Relaxed structures: amorphous Co74Hf15B11

A learned potential made each cell by melting and quenching, and DFT then relaxed it at 0 K.

A cell of the glass, with its volume free (B11Co73Hf15), relaxed in r2SCAN:
99
Lattice="10.5148 0 0 0 10.5148 0 0 0 10.5148" pbc="T T T"
Co 9.153 3.056 0.219
Co 4.179 6.3 0.166
Co 2.85 10.374 0.23
Hf 7.844 5.263 0.341
Co 8.506 7.993 0.423
Hf 0.503 1.247 0.605
B 1.825 3.663 0.557
Co 5.075 3.365 0.734
Co 2.355 8.098 0.67
B 8.12 1.511 0.753
Co 3.046 2.101 0.903
Co 1.722 5.847 0.911
Co 6.154 7.377 0.908
Co 4.97 0.643 1.04
Co 0.457 9.181 1.231
Co 4.527 8.878 1.259
Co 8.889 10.335 1.33
Co 0.176 4.007 1.651
Co 10.024 6.407 1.747
Co 3.267 4.388 1.85
Co 7.149 3.349 1.879
Co 5.556 5.301 1.919
Co 7.039 9.173 2.172
Co 6.902 1.013 2.268
Co 3.299 6.847 2.359
Co 9.198 2.082 2.513
Co 7.701 6.698 2.632
Co 9.265 8.578 2.812
Hf 2.654 10.056 2.826
Co 2.017 2.43 2.959
Co 1.128 7.796 3.119
Hf 4.716 2.393 3.252
Co 8.925 4.583 3.295
Co 5.191 10.197 3.322
B 0.144 3.111 3.393
B 6.717 4.669 3.44
Hf 5.36 7.617 3.541
Hf 1.47 5.221 3.659
Co 8.482 0.205 3.906
Co 4.344 5.213 3.899
Co 7.331 2.761 4.153
Co 9.434 6.7 4.212
Co 7.529 8.5 4.588
Co 2.977 7.247 4.692
Co 2.775 1.129 4.857
Co 9.509 2.847 4.923
Co 7.033 6.062 4.937
Co 6.28 0.796 5.029
Co 9.861 8.92 5.04
Co 1.275 3.147 5.151
Co 3.459 3.607 5.219
Co 1.759 9.281 5.215
Co 5.816 4.025 5.34
B 8.21 1.472 5.476
Co 0.782 7.218 5.544
Hf 0.286 0.777 5.632
Co 10.354 5.124 5.716
Hf 4.407 9.406 5.768
Co 4.632 6.219 5.99
Co 8.205 4.314 6.087
Co 4.506 1.672 6.263
Co 8.667 7.086 6.477
Co 6.233 7.815 6.826
Hf 7.928 10.038 6.815
Hf 2.231 5.15 6.95
Co 2.337 2.291 7.123
Co 2.545 7.891 7.082
B 0.77 9.234 7.147
Co 9.027 1.916 7.184
Co 0.176 3.436 7.299
Co 2.58 10.459 7.276
Hf 6.714 2.469 7.404
Co 4.509 3.931 7.357
Co 6.687 5.472 7.407
B 9.402 5.314 7.477
Co 5.587 10.488 7.716
Co 0.345 7.082 7.753
Co 0.295 0.624 8.191
B 7.664 8.045 8.213
Co 4.389 6.22 8.252
Co 9.453 8.905 8.426
Co 8.458 3.936 8.603
Co 8.756 6.546 8.866
B 9.98 2.476 8.962
Hf 4.103 8.788 8.992
B 2.061 0.655 9.074
Hf 4.248 1.75 9.065
Co 2.282 6.759 9.217
Co 1.323 9.22 9.204
Co 1.527 2.627 9.269
Co 5.739 4.457 9.298
Co 6.342 7.019 9.27
Co 8.82 0.887 9.442
Hf 0.269 4.885 9.536
Co 3.208 4.334 9.686
Hf 6.853 9.961 9.959
Co 6.803 2.412 10.088
B 9.814 9.741 10.111
Co 0.114 7.407 10.17

A cell of the glass, with its volume free (B11Co75Hf15), relaxed in r2SCAN:
101
Lattice="10.5706 0 0 0 10.5706 0 0 0 10.5706" pbc="T T T"
Co 2.958 8.152 0.359
Co 0.876 3.426 0.502
Co 3.063 0.069 0.641
B 9.419 8.851 0.585
Co 3.11 2.526 0.728
Co 6.01 4.775 0.651
Co 0.819 5.654 0.689
Co 5.139 9.519 0.663
Co 5.355 1.497 0.755
Hf 8.95 4.346 0.794
Co 9.41 6.878 0.907
Co 5.39 7.167 0.867
Co 7.4 8.398 0.896
Hf 3.419 5.409 1.227
B 10.496 0.894 1.33
Co 8.84 10.518 1.542
Co 0.912 9.608 1.554
Co 7.397 2.007 1.668
Co 7.317 6.265 2.014
Co 1.6 1.594 2.226
Co 4.828 3.343 2.285
Co 1.18 7.281 2.255
Co 6.511 10.34 2.332
Co 9.755 2.43 2.402
Co 4.15 0.797 2.526
Co 7.297 4.011 2.755
Hf 3.75 8.402 2.793
Hf 1.108 4.193 3.019
Co 5.26 5.642 3.049
Hf 8.898 8.268 3.108
Co 9.304 5.371 3.336
Co 6.242 7.967 3.335
Co 10.442 0.15 3.403
B 3.539 4.321 3.477
Co 8.241 0.801 3.639
Co 2.189 10.444 3.651
Co 3.166 2.351 4.102
Co 2.903 6.112 4.067
Hf 6.039 2.037 4.229
Co 0.605 8.659 4.268
Co 8.839 3.157 4.421
Co 0.6 6.373 4.375
Co 0.845 2.083 4.474
Co 6.769 9.923 4.6
Co 4.357 10.479 4.705
Hf 7.224 5.641 4.917
B 9.632 1.073 5.078
Co 4.88 6.78 5.114
B 5.19 8.719 5.139
Co 4.593 4.319 5.182
Co 9.025 9.563 5.407
B 2.638 0.722 5.463
Co 2.164 4.268 5.554
Co 9.389 7.224 5.632
Hf 2.716 8.503 5.681
Co 0.767 0.049 5.759
Co 9.781 4.887 5.856
Co 7.855 1.242 6.022
Co 6.934 8.009 6.033
Co 4.249 1.771 6.181
B 5.758 3.225 6.355
Co 10.068 2.56 6.478
Co 7.715 3.632 6.496
Co 1.19 6.193 6.614
Co 1.873 2.309 6.711
B 9.589 0.458 6.797
Co 3.506 5.883 6.797
Hf 5.73 10.369 6.994
B 0.654 4.185 7.134
Co 4.629 7.879 7.198
B 8.488 8.008 7.287
Co 2.797 10.493 7.394
Co 4.032 3.487 7.488
Co 8.128 6.066 7.469
Hf 0.191 8.823 7.527
Co 8.192 9.886 7.726
Co 6.263 2.194 7.943
Hf 5.887 5.068 7.955
Co 0.534 0.858 8.101
Co 8.641 1.661 8.268
Co 2.387 7.603 8.348
Co 8.45 3.992 8.737
Co 0.157 3.068 8.806
Hf 10.296 5.944 8.795
Hf 6.497 7.986 8.831
Co 2.625 1.96 8.875
Hf 2.362 4.593 8.869
Co 4.175 9.245 9.105
Co 4.639 0.987 9.218
Co 4.235 6.553 9.442
Co 8.888 8.085 9.352
Co 1.853 9.814 9.432
Co 4.638 3.489 9.828
Co 9.993 10.251 9.847
Hf 7.299 0.123 10.026
Co 7.588 6.024 9.998
Co 6.904 2.846 10.064
B 2.061 6.624 10.069
Co 0.598 8.006 10.294
Co 1.131 1.219 10.42
Co 9.302 1.944 10.511

A cell of the glass, with its volume free (B11Co73Hf15), relaxed in r2SCAN:
99
Lattice="10.5305 0 0 0 10.5305 0 0 0 10.5305" pbc="T T T"
Co 8.132 5.012 0.127
Co 1.311 2.808 0.164
Co 7.906 9.259 0.347
Co 3.51 3.99 0.405
Co 7.59 2.795 0.813
Co 5.93 4.775 0.798
Co 1.747 5.458 0.999
B 3.183 2.182 1.221
Co 4.217 6.43 1.173
Co 1.288 8.223 1.152
Co 10.072 6.452 1.348
Co 6.873 0.613 1.373
Co 10.029 3.899 1.433
Hf 9.889 1.089 1.488
Co 7.871 7.227 1.524
Co 4.482 0.619 1.68
Co 9.697 8.83 1.804
Co 5.725 2.842 2.21
B 6.113 6.528 2.153
Co 5.989 8.772 2.204
Co 1.913 0.936 2.312
Co 1.72 3.355 2.365
Hf 3.227 9.048 2.523
Co 3.915 4.591 2.66
Hf 8.032 4.913 2.839
Co 7.967 2.104 3.01
Co 2.346 6.438 2.964
Co 8.011 9.757 3.062
B 9.123 7.248 3.163
Co 0.262 5.27 3.284
Co 4.659 7.063 3.411
Co 0.437 10.042 3.433
Co 10.044 3.08 3.619
Co 0.538 7.721 3.589
Co 6.115 0.572 3.665
Hf 3.771 2.106 3.703
Co 5.81 5.005 4.024
Co 7.144 7.314 4.014
Co 1.025 1.657 4.406
Co 2.15 4.213 4.445
B 3.546 5.712 4.497
Co 5.103 9.187 4.459
Co 6.242 2.685 4.628
Co 2.698 10.511 4.705
Co 2.936 7.834 4.895
Co 9.126 8.625 4.876
Co 9.39 6.233 4.972
Hf 9.038 0.812 5.114
Co 8.355 3.614 5.152
B 7.451 5.623 5.232
Co 1.345 6.219 5.318
Co 4.317 4.156 5.661
Co 4.725 0.781 5.841
Co 0.222 3.8 5.795
Co 6.964 9.487 5.838
Co 2.705 2.365 5.93
Hf 5.205 6.835 6.037
Hf 0.967 9.262 6.061
Co 6.473 4.329 6.53
Co 3.811 9.225 6.484
Co 7.034 1.756 6.628
Co 7.712 7.146 6.648
B 9.758 7.515 6.623
B 2.63 0.526 6.728
Co 0.59 1.414 6.773
Co 2.443 4.662 6.853
Co 8.841 5.027 6.95
Co 9.079 9.352 7.284
Co 4.95 2.589 7.36
Co 9.044 2.58 7.384
Co 0.409 5.987 7.405
Co 2.657 6.936 7.419
Co 5.934 0.074 7.747
B 0.336 7.966 7.928
B 1.592 0.241 8.15
Co 0.34 3.731 8.157
B 6.261 7.163 8.264
Co 4.594 8.183 8.336
Co 3.802 0.264 8.356
Co 2.199 8.929 8.42
Hf 2.573 2.537 8.471
Co 7.066 5.449 8.543
Co 7.13 8.899 8.561
Co 7.069 3.198 8.735
B 8.866 4.412 8.809
Hf 4.596 5.202 8.766
Co 0.123 1.304 9.064
Hf 7.927 0.829 9.235
Co 2.091 5.081 9.18
Hf 8.843 7.048 9.154
Co 1.038 7.116 9.63
Hf 10.316 9.508 9.667
Co 9.38 2.908 9.95
Co 10.459 5.068 9.993
Hf 5.166 2.148 10.132
Co 3.203 7.679 10.199
Hf 5.265 9.558 10.343
Co 6.169 7.044 10.353
Hf 2.409 0.176 10.489

A cell of the glass, with its volume free (B11Co75Hf15), relaxed in r2SCAN:
101
Lattice="10.5748 0 0 0 10.5748 0 0 0 10.5748" pbc="T T T"
Co 3.255 8.954 0.128
Co 2.754 4.098 0.231
Co 7.701 0.288 0.341
Co 2.648 6.488 0.33
Co 8.739 3.42 0.388
Co 4.749 5.405 0.519
Co 5.143 0.288 0.611
Co 8.569 8.589 0.932
Co 0.582 5.014 0.972
Co 3.182 1.736 1.061
Co 6.81 4.724 1.124
Co 6.237 8.98 1.447
B 1.877 9.894 1.398
Co 4.488 7.429 1.746
Co 9.281 1.362 1.825
Hf 6.589 2.093 1.814
Co 0.987 1.024 1.921
B 10.254 3.38 1.891
Co 10.378 7.039 1.97
Co 1.99 7.932 2.023
Co 4.502 3.744 2.145
Co 10.466 9.493 2.056
Co 1.777 3.23 2.274
Co 7.094 6.858 2.276
Co 3.811 9.756 2.28
Co 9.089 5.022 2.414
Co 2.814 5.586 2.45
Co 7.803 10.294 2.66
B 8.685 3.074 2.777
B 5.63 10.493 2.754
Co 4.339 1.537 3.186
Co 7.054 4.208 3.301
Co 8.846 8.245 3.333
Co 0.721 5.008 3.463
Co 1.878 9.829 3.583
Co 10.429 2.466 3.708
Co 5.497 8.595 3.735
B 9.783 6.378 3.823
Co 3.232 7.929 3.932
B 6.302 0.828 4.041
Co 2.133 1.467 3.965
Hf 5.104 5.964 3.967
Co 3.184 3.737 4.059
Co 0.64 7.828 4.065
Co 8.024 1.834 4.329
B 7.182 7.858 4.299
Co 7.957 6.066 4.371
Hf 10.083 0.012 4.497
Co 4.329 10.35 4.775
Co 9.081 4.045 4.853
Co 2.298 6.05 4.872
Co 7.455 9.82 4.907
Hf 5.703 3.147 5.072
B 9.509 2.168 5.695
Hf 1.152 3.367 5.683
Co 10.546 5.838 5.678
Co 3.497 1.932 5.774
Co 2.162 10.43 5.901
Co 6.403 7.249 5.988
Hf 9.106 7.863 5.98
Co 6.178 0.982 6.113
Co 3.532 4.534 6.259
Co 1.275 8.196 6.263
Co 7.701 5.149 6.411
Hf 3.958 7.924 6.378
Co 8.532 0.604 6.763
Co 7.83 2.855 6.883
Co 5.505 5.258 6.91
Co 4.279 0.133 7.171
Co 1.821 5.859 7.15
Hf 6.737 9.314 7.27
Co 10.449 2.125 7.456
Co 2.154 1.43 7.845
Co 4.442 2.837 7.786
Hf 0.024 10.172 7.822
Hf 9.746 4.551 7.908
Co 7.796 6.696 8.11
Co 0 7.157 8.061
Co 2.002 3.708 8.167
Co 2.457 9.565 8.243
Co 5.454 7.044 8.396
Co 2.766 7.379 8.657
Hf 6.328 1.293 8.834
Co 3.854 5.186 8.816
B 8.367 10.449 8.903
Co 4.693 9.191 8.982
Co 8.798 1.952 9.136
Hf 6.684 4.407 9.069
Co 8.923 8.455 9.052
Co 3.784 0.76 9.44
Co 1.186 5.539 9.403
B 3.105 2.623 9.451
Co 6.778 9.186 9.754
Co 1.595 0.192 10.131
B 4.357 7.249 10.069
Hf 0.615 2.565 10.204
Hf 0.691 8.253 10.338
Co 9.919 0.017 10.399
Co 4.885 2.975 10.359
Hf 8.932 6.113 10.549
Co 6.453 7.02 10.557
